Relaxed structures from a DFT study of SiN(C(CH3)(NCH(CH3)2))(CH(CH3)2) adsorbed on Si-terminated NiSi2(111)

They can include metastable forms and reference structures, such as a clean host or a free molecule. Learned potentials proposed many of the starting structures, and made any amorphous part.

A slab (C8H17N2Ni48Si97), relaxed in rev-vdW-DF2 with the first 72 atoms held:
172
Lattice="13.3188 0 0 -6.6594 11.5344 0 0 0 30" pbc="T T F"
Si 2.22 0 6
Si 8.879 0 6
Si -1.11 1.922 6
Si 5.549 1.922 6
Si 2.22 3.845 6
Si 8.879 3.845 6
Si -1.11 5.767 6
Si 5.55 5.767 6
Si -4.44 7.69 6
Si 2.22 7.69 6
Si -1.11 9.612 6
Si 5.55 9.612 6
Ni 4.44 0 6.785
Ni 11.099 0 6.785
Ni 1.11 1.922 6.785
Ni 7.769 1.922 6.785
Ni -2.22 3.845 6.785
Ni 4.44 3.845 6.785
Ni 1.11 5.767 6.785
Ni 7.769 5.767 6.785
Ni -2.22 7.69 6.785
Ni 4.44 7.69 6.785
Ni -5.549 9.612 6.785
Ni 1.11 9.612 6.785
Si 0 0 7.57
Si 6.659 0 7.57
Si 3.33 1.922 7.57
Si 9.989 1.922 7.57
Si 0 3.845 7.57
Si 6.659 3.845 7.57
Si -3.33 5.767 7.57
Si 3.33 5.767 7.57
Si 0 7.69 7.57
Si 6.659 7.69 7.57
Si -3.33 9.612 7.57
Si 3.33 9.612 7.57
Si 4.44 0 9.139
Si 11.099 0 9.139
Si 1.11 1.922 9.139
Si 7.769 1.922 9.139
Si -2.22 3.845 9.139
Si 4.44 3.845 9.139
Si 1.11 5.767 9.139
Si 7.769 5.767 9.139
Si -2.22 7.69 9.139
Si 4.44 7.69 9.139
Si -5.549 9.612 9.139
Si 1.11 9.612 9.139
Ni 0 0 9.924
Ni 6.659 0 9.924
Ni 3.33 1.922 9.924
Ni 9.989 1.922 9.924
Ni 0 3.845 9.924
Ni 6.659 3.845 9.924
Ni -3.33 5.767 9.924
Ni 3.33 5.767 9.924
Ni 0 7.69 9.924
Ni 6.659 7.69 9.924
Ni -3.33 9.612 9.924
Ni 3.33 9.612 9.924
Si 2.22 0 10.709
Si 8.879 0 10.709
Si -1.11 1.922 10.709
Si 5.549 1.922 10.709
Si 2.22 3.845 10.709
Si 8.879 3.845 10.709
Si -1.11 5.767 10.709
Si 5.55 5.767 10.709
Si -4.44 7.69 10.709
Si 2.22 7.69 10.709
Si -1.11 9.612 10.709
Si 5.55 9.612 10.709
Si 0.009 0.002 12.27
Si 6.657 0.001 12.281
Si 3.331 1.936 12.276
Si 9.999 1.921 12.281
Si 0.004 3.855 12.279
Si 6.68 3.855 12.285
Si -3.321 5.79 12.279
Si 3.335 5.774 12.28
Si 0.008 7.71 12.272
Si 6.659 7.707 12.28
Si -3.33 9.632 12.28
Si 3.33 9.612 12.278
Ni -1.095 1.909 13.037
Ni -1.098 5.799 13.034
Ni 2.221 0.022 13.081
Ni 5.551 1.93 13.054
Ni 2.215 3.853 13.062
Ni 8.914 3.856 13.084
Ni 5.56 5.774 13.061
Ni -4.441 7.711 13.056
Ni 2.222 7.686 13.077
Ni -1.119 9.612 13.086
Ni 5.543 9.628 13.081
Ni 2.219 11.528 13.056
Si 7.772 1.927 13.828
Si 4.433 3.849 13.846
Si -2.167 3.852 13.823
Si 7.78 5.775 13.845
Si 4.441 0.007 13.858
Si 11.092 0.015 13.878
Si 1.099 1.936 13.886
Si 1.097 5.764 13.877
Si -2.229 7.682 13.884
Si 4.443 7.693 13.855
Si -5.555 9.626 13.865
Si 1.104 9.606 13.862
Si 5.559 1.938 15.432
Si 12.224 1.892 15.421
Si -1.103 5.814 15.418
Si 5.571 5.769 15.44
Si 8.845 7.738 15.437
Si 2.182 11.498 15.433
Si 2.206 0.024 15.461
Si 2.203 3.854 15.453
Si 8.93 3.856 15.454
Si 2.205 7.687 15.456
Si -1.132 9.598 15.475
Si 5.53 9.643 15.467
Ni 7.768 1.932 16.118
Ni -2.058 3.854 16.086
Ni 4.43 3.854 16.149
Ni 7.784 5.773 16.143
Ni 4.441 0.007 16.162
Ni 11.06 0.026 16.202
Ni 1.094 1.953 16.216
Ni 1.088 5.755 16.199
Ni -2.26 7.676 16.211
Ni 4.444 7.703 16.157
Ni 1.084 9.586 16.177
Ni -5.575 9.656 16.178
Si 3.34 5.785 16.84
Si 6.67 0.02 16.906
Si 13.289 0.036 16.946
Si 3.336 1.928 16.857
Si 9.939 1.944 16.949
Si 6.663 3.85 16.933
Si -0.026 7.67 16.936
Si 6.669 7.691 16.907
Si -3.347 9.625 16.916
Si 3.313 9.619 16.915
Si 9.958 5.758 17.014
Si 0.006 3.855 17.157
Si 10.498 3.812 18.218
H 2.169 4.042 18.378
N 0.249 3.861 19.063
C 1.709 4.01 19.381
H 1.587 6.177 19.459
H 1.931 1.859 19.658
H 3.427 2.798 19.825
N -1.977 3.579 19.785
H 9.982 1.163 19.889
H 8.47 3.255 19.877
C -0.65 3.696 20.037
C 2.058 5.357 20.02
H 3.149 5.499 19.968
C 2.352 2.793 20.06
H 9.025 4.729 20.715
C 10.421 1.526 20.831
C 9.015 3.63 20.757
H 11.437 1.111 20.908
C 10.429 3.055 20.862
H 1.762 5.442 21.074
H 2.259 2.78 21.154
C -0.236 3.654 21.487
H 0.812 3.892 21.625
H 9.819 1.133 21.665
H 8.452 3.323 21.651
H 10.826 3.393 21.826
H -0.418 2.659 21.919
H -0.824 4.385 22.061

A slab (C8H17N2Ni48Si97), relaxed in rev-vdW-DF2 with the first 72 atoms held:
172
Lattice="13.3188 0 0 -6.6594 11.5344 0 0 0 30" pbc="T T F"
Si 2.22 0 6
Si 8.879 0 6
Si -1.11 1.922 6
Si 5.549 1.922 6
Si 2.22 3.845 6
Si 8.879 3.845 6
Si -1.11 5.767 6
Si 5.55 5.767 6
Si -4.44 7.69 6
Si 2.22 7.69 6
Si -1.11 9.612 6
Si 5.55 9.612 6
Ni 4.44 0 6.785
Ni 11.099 0 6.785
Ni 1.11 1.922 6.785
Ni 7.769 1.922 6.785
Ni -2.22 3.845 6.785
Ni 4.44 3.845 6.785
Ni 1.11 5.767 6.785
Ni 7.769 5.767 6.785
Ni -2.22 7.69 6.785
Ni 4.44 7.69 6.785
Ni -5.549 9.612 6.785
Ni 1.11 9.612 6.785
Si 0 0 7.57
Si 6.659 0 7.57
Si 3.33 1.922 7.57
Si 9.989 1.922 7.57
Si 0 3.845 7.57
Si 6.659 3.845 7.57
Si -3.33 5.767 7.57
Si 3.33 5.767 7.57
Si 0 7.69 7.57
Si 6.659 7.69 7.57
Si -3.33 9.612 7.57
Si 3.33 9.612 7.57
Si 4.44 0 9.139
Si 11.099 0 9.139
Si 1.11 1.922 9.139
Si 7.769 1.922 9.139
Si -2.22 3.845 9.139
Si 4.44 3.845 9.139
Si 1.11 5.767 9.139
Si 7.769 5.767 9.139
Si -2.22 7.69 9.139
Si 4.44 7.69 9.139
Si -5.549 9.612 9.139
Si 1.11 9.612 9.139
Ni 0 0 9.924
Ni 6.659 0 9.924
Ni 3.33 1.922 9.924
Ni 9.989 1.922 9.924
Ni 0 3.845 9.924
Ni 6.659 3.845 9.924
Ni -3.33 5.767 9.924
Ni 3.33 5.767 9.924
Ni 0 7.69 9.924
Ni 6.659 7.69 9.924
Ni -3.33 9.612 9.924
Ni 3.33 9.612 9.924
Si 2.22 0 10.709
Si 8.879 0 10.709
Si -1.11 1.922 10.709
Si 5.549 1.922 10.709
Si 2.22 3.845 10.709
Si 8.879 3.845 10.709
Si -1.11 5.767 10.709
Si 5.55 5.767 10.709
Si -4.44 7.69 10.709
Si 2.22 7.69 10.709
Si -1.11 9.612 10.709
Si 5.55 9.612 10.709
Si 0 0.021 12.278
Si 3.333 1.942 12.28
Si 9.993 1.937 12.278
Si 0.013 3.849 12.272
Si 6.671 3.857 12.277
Si -3.322 5.78 12.28
Si 3.348 5.777 12.278
Si 0.015 7.69 12.279
Si 6.655 7.703 12.271
Si -3.337 9.624 12.28
Si 3.345 9.624 12.279
Si -0.001 11.532 12.286
Ni -1.088 5.76 13.038
Ni 8.86 7.703 13.036
Ni 2.216 0.02 13.055
Ni 8.882 0.006 13.058
Ni -1.115 1.941 13.08
Ni 5.555 1.931 13.055
Ni 2.225 3.867 13.085
Ni 8.89 3.862 13.062
Ni 5.568 5.772 13.081
Ni 2.239 7.696 13.056
Ni -1.12 9.594 13.082
Ni 5.566 9.627 13.084
Si 4.441 0.004 13.83
Si 7.777 1.935 13.845
Si -2.241 7.654 13.819
Si 1.111 9.611 13.838
Si 11.099 0.006 13.856
Si 1.107 1.939 13.864
Si 4.446 3.849 13.858
Si -2.216 3.868 13.884
Si 1.109 5.787 13.884
Si 7.787 5.781 13.885
Si 4.455 7.696 13.865
Si -5.533 9.621 13.881
Si 2.207 0.062 15.434
Si 5.557 1.917 15.434
Si -1.072 5.75 15.422
Si 2.28 7.707 15.436
Si 8.843 7.71 15.419
Si 2.209 11.532 15.438
Si -1.106 1.953 15.458
Si 2.222 3.883 15.473
Si 8.898 3.872 15.453
Si 5.576 5.785 15.459
Si -1.129 9.576 15.451
Si 5.584 9.632 15.472
Ni 4.445 0.005 16.12
Ni 7.782 1.941 16.149
Ni -2.299 7.557 16.079
Ni 1.107 9.611 16.132
Ni 11.104 0.008 16.158
Ni 1.101 1.972 16.179
Ni -2.219 3.885 16.211
Ni 4.448 3.854 16.16
Ni 1.122 5.819 16.21
Ni 7.805 5.783 16.215
Ni 4.49 7.706 16.179
Ni -5.508 9.648 16.206
Si 9.998 1.924 16.843
Si 6.663 3.853 16.847
Si 0.01 0.027 16.919
Si 6.663 0.007 16.93
Si 3.342 1.919 16.906
Si -0.001 3.891 16.943
Si 3.351 5.789 16.92
Si 6.704 7.711 16.945
Si 3.322 9.618 16.906
Si 0.014 7.737 16.994
Si -3.288 9.656 16.969
Si -3.325 5.775 17.167
Si -1.932 8.214 18.207
H 9 3.843 18.38
N 9.868 5.563 19.07
C 9.204 4.253 19.384
H 11.101 3.204 19.517
H 7.261 5.214 19.603
H 7.257 3.453 19.826
N -2.439 7.563 19.8
H -0.954 10.028 19.896
H 9.68 2.235 19.961
C 10.137 3.233 20.044
C 7.821 4.375 20.039
C -3.071 6.39 20.048
H -3.527 10.102 20.085
H -0.071 8.668 20.639
C -0.934 9.339 20.756
C -2.24 8.558 20.912
C -3.45 9.491 20.997
H 10.327 3.423 21.109
H 7.843 4.495 21.131
H -4.39 8.931 21.106
C -3.31 6.052 21.499
H 9.529 5.089 21.627
H -0.785 9.946 21.663
H -2.151 7.995 21.847
H -3.345 10.168 21.858
H -2.352 6.025 22.038
H 9.373 6.812 21.976

A slab (C8H17N2Ni48Si97), relaxed in rev-vdW-DF2 with the first 72 atoms held:
172
Lattice="13.3188 0 0 -6.6594 11.5344 0 0 0 30" pbc="T T F"
Si 2.22 0 6
Si 8.879 0 6
Si -1.11 1.922 6
Si 5.549 1.922 6
Si 2.22 3.845 6
Si 8.879 3.845 6
Si -1.11 5.767 6
Si 5.55 5.767 6
Si -4.44 7.69 6
Si 2.22 7.69 6
Si -1.11 9.612 6
Si 5.55 9.612 6
Ni 4.44 0 6.785
Ni 11.099 0 6.785
Ni 1.11 1.922 6.785
Ni 7.769 1.922 6.785
Ni -2.22 3.845 6.785
Ni 4.44 3.845 6.785
Ni 1.11 5.767 6.785
Ni 7.769 5.767 6.785
Ni -2.22 7.69 6.785
Ni 4.44 7.69 6.785
Ni -5.549 9.612 6.785
Ni 1.11 9.612 6.785
Si 0 0 7.57
Si 6.659 0 7.57
Si 3.33 1.922 7.57
Si 9.989 1.922 7.57
Si 0 3.845 7.57
Si 6.659 3.845 7.57
Si -3.33 5.767 7.57
Si 3.33 5.767 7.57
Si 0 7.69 7.57
Si 6.659 7.69 7.57
Si -3.33 9.612 7.57
Si 3.33 9.612 7.57
Si 4.44 0 9.139
Si 11.099 0 9.139
Si 1.11 1.922 9.139
Si 7.769 1.922 9.139
Si -2.22 3.845 9.139
Si 4.44 3.845 9.139
Si 1.11 5.767 9.139
Si 7.769 5.767 9.139
Si -2.22 7.69 9.139
Si 4.44 7.69 9.139
Si -5.549 9.612 9.139
Si 1.11 9.612 9.139
Ni 0 0 9.924
Ni 6.659 0 9.924
Ni 3.33 1.922 9.924
Ni 9.989 1.922 9.924
Ni 0 3.845 9.924
Ni 6.659 3.845 9.924
Ni -3.33 5.767 9.924
Ni 3.33 5.767 9.924
Ni 0 7.69 9.924
Ni 6.659 7.69 9.924
Ni -3.33 9.612 9.924
Ni 3.33 9.612 9.924
Si 2.22 0 10.709
Si 8.879 0 10.709
Si -1.11 1.922 10.709
Si 5.549 1.922 10.709
Si 2.22 3.845 10.709
Si 8.879 3.845 10.709
Si -1.11 5.767 10.709
Si 5.55 5.767 10.709
Si -4.44 7.69 10.709
Si 2.22 7.69 10.709
Si -1.11 9.612 10.709
Si 5.55 9.612 10.709
Si 6.667 0.005 12.284
Si 3.343 1.931 12.285
Si 9.992 1.906 12.271
Si 0.037 3.853 12.268
Si 6.664 3.854 12.278
Si -3.325 5.799 12.271
Si 3.342 5.777 12.287
Si 0.023 7.724 12.27
Si 6.668 7.703 12.282
Si -3.324 9.63 12.289
Si 3.334 9.611 12.289
Si -6.636 11.518 12.267
Ni -1.075 1.885 13.009
Ni -1.074 5.817 13.012
Ni 2.227 0.02 13.093
Ni 5.568 1.927 13.077
Ni 2.233 3.852 13.063
Ni 8.879 3.853 13.054
Ni 5.569 5.777 13.079
Ni -4.431 7.705 13.069
Ni 2.225 7.684 13.093
Ni -1.108 9.618 13.082
Ni 5.552 9.621 13.082
Ni 2.228 11.532 13.07
Si -2.167 3.849 13.579
Si 4.444 0.004 13.867
Si 11.111 0.017 13.88
Si 1.103 1.937 13.903
Si 7.78 1.92 13.878
Si 4.443 3.848 13.857
Si 1.102 5.757 13.905
Si 7.781 5.778 13.88
Si -2.208 7.679 13.882
Si 4.443 7.693 13.866
Si -5.547 9.619 13.877
Si 1.112 9.612 13.875
Si -1.115 1.934 15.406
Si 8.788 3.849 15.441
Si 2.23 3.853 15.449
Si -1.117 5.766 15.413
Si 2.181 0.049 15.482
Si 5.561 1.926 15.458
Si 5.566 5.781 15.461
Si -4.464 7.731 15.462
Si 2.179 7.656 15.482
Si -1.135 9.607 15.469
Si 5.526 9.633 15.466
Si 2.194 11.506 15.459
Ni 11.006 3.847 15.731
Ni 4.419 0.012 16.171
Ni 11.073 0.021 16.194
Ni 7.772 1.909 16.205
Ni 1.065 2.001 16.25
Ni 4.459 3.854 16.16
Ni 7.778 5.791 16.207
Ni -2.245 7.682 16.194
Ni 4.419 7.696 16.169
Ni 1.078 9.58 16.186
Ni 7.737 9.658 16.186
Ni 1.065 5.703 16.253
Si 13.283 0.051 16.945
Si 3.318 1.94 16.88
Si 10.039 2.024 16.942
Si 3.32 5.768 16.878
Si -0.034 7.654 16.943
Si 6.653 7.708 16.915
Si -3.345 9.612 16.91
Si 3.314 9.628 16.91
Si -0.008 11.53 16.913
Si 6.665 3.852 16.952
Si -3.274 5.683 16.964
Si 0.148 3.857 17.483
Si -2.134 3.85 18.088
H 2.473 3.918 18.686
N 0.545 3.816 19.338
H 8.782 3.73 19.511
C 1.995 3.882 19.682
H 2.151 1.718 19.829
H 1.979 6.047 19.826
N -1.741 3.709 19.854
H 9.949 1.48 19.95
H 3.641 2.603 20.219
C -0.437 3.73 20.243
C 2.547 2.611 20.336
H 3.498 5.28 20.339
C 2.401 5.188 20.367
H 9.342 5.189 20.369
C 9.197 4.103 20.461
C 10.496 3.39 20.831
C 10.298 1.874 20.917
H 11.234 1.354 21.172
H 8.448 3.913 21.244
H 2.33 2.529 21.41
H 2.087 5.25 21.419
H 9.545 1.631 21.681
C -0.151 3.675 21.72
H 10.804 3.773 21.813
H 0.914 3.726 21.929
H -0.543 2.748 22.161
H -0.639 4.52 22.229

A slab (C8H17N2Ni48Si97), relaxed in rev-vdW-DF2 with the first 72 atoms held:
172
Lattice="13.3188 0 0 -6.6594 11.5344 0 0 0 30" pbc="T T F"
Si 2.22 0 6
Si 8.879 0 6
Si -1.11 1.922 6
Si 5.549 1.922 6
Si 2.22 3.845 6
Si 8.879 3.845 6
Si -1.11 5.767 6
Si 5.55 5.767 6
Si -4.44 7.69 6
Si 2.22 7.69 6
Si -1.11 9.612 6
Si 5.55 9.612 6
Ni 4.44 0 6.785
Ni 11.099 0 6.785
Ni 1.11 1.922 6.785
Ni 7.769 1.922 6.785
Ni -2.22 3.845 6.785
Ni 4.44 3.845 6.785
Ni 1.11 5.767 6.785
Ni 7.769 5.767 6.785
Ni -2.22 7.69 6.785
Ni 4.44 7.69 6.785
Ni -5.549 9.612 6.785
Ni 1.11 9.612 6.785
Si 0 0 7.57
Si 6.659 0 7.57
Si 3.33 1.922 7.57
Si 9.989 1.922 7.57
Si 0 3.845 7.57
Si 6.659 3.845 7.57
Si -3.33 5.767 7.57
Si 3.33 5.767 7.57
Si 0 7.69 7.57
Si 6.659 7.69 7.57
Si -3.33 9.612 7.57
Si 3.33 9.612 7.57
Si 4.44 0 9.139
Si 11.099 0 9.139
Si 1.11 1.922 9.139
Si 7.769 1.922 9.139
Si -2.22 3.845 9.139
Si 4.44 3.845 9.139
Si 1.11 5.767 9.139
Si 7.769 5.767 9.139
Si -2.22 7.69 9.139
Si 4.44 7.69 9.139
Si -5.549 9.612 9.139
Si 1.11 9.612 9.139
Ni 0 0 9.924
Ni 6.659 0 9.924
Ni 3.33 1.922 9.924
Ni 9.989 1.922 9.924
Ni 0 3.845 9.924
Ni 6.659 3.845 9.924
Ni -3.33 5.767 9.924
Ni 3.33 5.767 9.924
Ni 0 7.69 9.924
Ni 6.659 7.69 9.924
Ni -3.33 9.612 9.924
Ni 3.33 9.612 9.924
Si 2.22 0 10.709
Si 8.879 0 10.709
Si -1.11 1.922 10.709
Si 5.549 1.922 10.709
Si 2.22 3.845 10.709
Si 8.879 3.845 10.709
Si -1.11 5.767 10.709
Si 5.55 5.767 10.709
Si -4.44 7.69 10.709
Si 2.22 7.69 10.709
Si -1.11 9.612 10.709
Si 5.55 9.612 10.709
Si 0.015 0.008 12.28
Si 6.653 0.007 12.281
Si 3.327 1.931 12.27
Si 10.005 1.941 12.279
Si 0.018 3.855 12.279
Si 6.667 3.853 12.279
Si -3.316 5.785 12.272
Si 3.341 5.776 12.276
Si 0.003 7.688 12.281
Si 6.663 7.697 12.279
Si -3.33 9.611 12.278
Si 3.329 9.634 12.285
Ni 5.531 1.928 13.037
Ni 8.901 3.871 13.034
Ni 2.238 0.002 13.082
Ni 8.871 0.036 13.084
Ni -1.09 1.932 13.056
Ni 2.238 3.857 13.081
Ni -1.105 5.76 13.085
Ni 5.559 5.767 13.062
Ni 2.226 7.696 13.055
Ni 8.875 7.689 13.078
Ni -1.115 9.608 13.056
Ni 5.552 9.623 13.061
Si 11.101 0.012 13.843
Si 7.749 1.971 13.822
Si 4.447 7.685 13.846
Si 1.112 9.617 13.83
Si 4.457 0.001 13.88
Si 1.126 1.925 13.865
Si 4.457 3.842 13.886
Si 11.097 3.833 13.882
Si 1.116 5.772 13.857
Si 7.773 5.754 13.88
Si -2.222 7.682 13.862
Si -5.547 9.616 13.856
Si -1.05 1.917 15.436
Si 5.516 1.919 15.421
Si 8.917 3.875 15.418
Si 2.229 7.707 15.433
Si -1.122 9.561 15.433
Si 5.542 9.63 15.44
Si 8.864 0.049 15.454
Si 2.248 3.844 15.46
Si -1.111 5.742 15.474
Si 5.566 5.756 15.453
Si 8.884 7.673 15.457
Si -4.402 11.532 15.469
Ni 11.099 0.013 16.14
Ni 7.697 2.067 16.084
Ni 4.453 7.686 16.149
Ni 1.118 9.617 16.121
Ni 1.161 1.921 16.178
Ni 4.474 3.845 16.215
Ni 11.109 3.804 16.208
Ni 7.769 5.741 16.203
Ni 1.115 5.772 16.16
Ni -2.229 7.653 16.177
Ni -5.539 9.621 16.158
Ni -2.176 11.514 16.205
Si 6.67 7.705 16.844
Si -0.004 0.008 16.907
Si 3.376 1.915 16.946
Si 0.021 3.836 16.916
Si 9.986 5.734 16.937
Si 3.331 5.775 16.853
Si 0.012 7.708 16.905
Si -3.315 9.601 16.916
Si 3.333 9.618 16.933
Si 10.002 1.89 17.006
Si 0.045 11.503 16.956
Si 6.665 3.853 17.16
Si 8.055 1.392 18.212
H 5.707 5.796 18.379
N 6.541 4.058 19.065
C 5.907 5.382 19.383
H 7.825 6.396 19.491
H 3.948 4.458 19.626
N 7.486 2.024 19.793
H 3.977 6.222 19.82
H 2.172 11.008 19.895
C 6.883 3.212 20.041
C 4.526 5.295 20.046
C 6.869 6.378 20.035
H 6.43 7.386 19.972
H -0.407 11.077 19.982
H 9.759 0.772 20.691
C 8.857 0.147 20.766
C 6.329 0.131 20.909
C 7.59 0.997 20.889
H 5.418 0.741 20.995
H 4.55 5.192 21.139
H 7.076 6.172 21.094
C 6.636 3.547 21.492
H 6.23 4.542 21.625
H 2.281 11.056 21.667
H 7.673 1.534 21.84
H -0.296 10.967 21.758
H 5.933 2.832 21.943
H 7.581 3.492 22.052
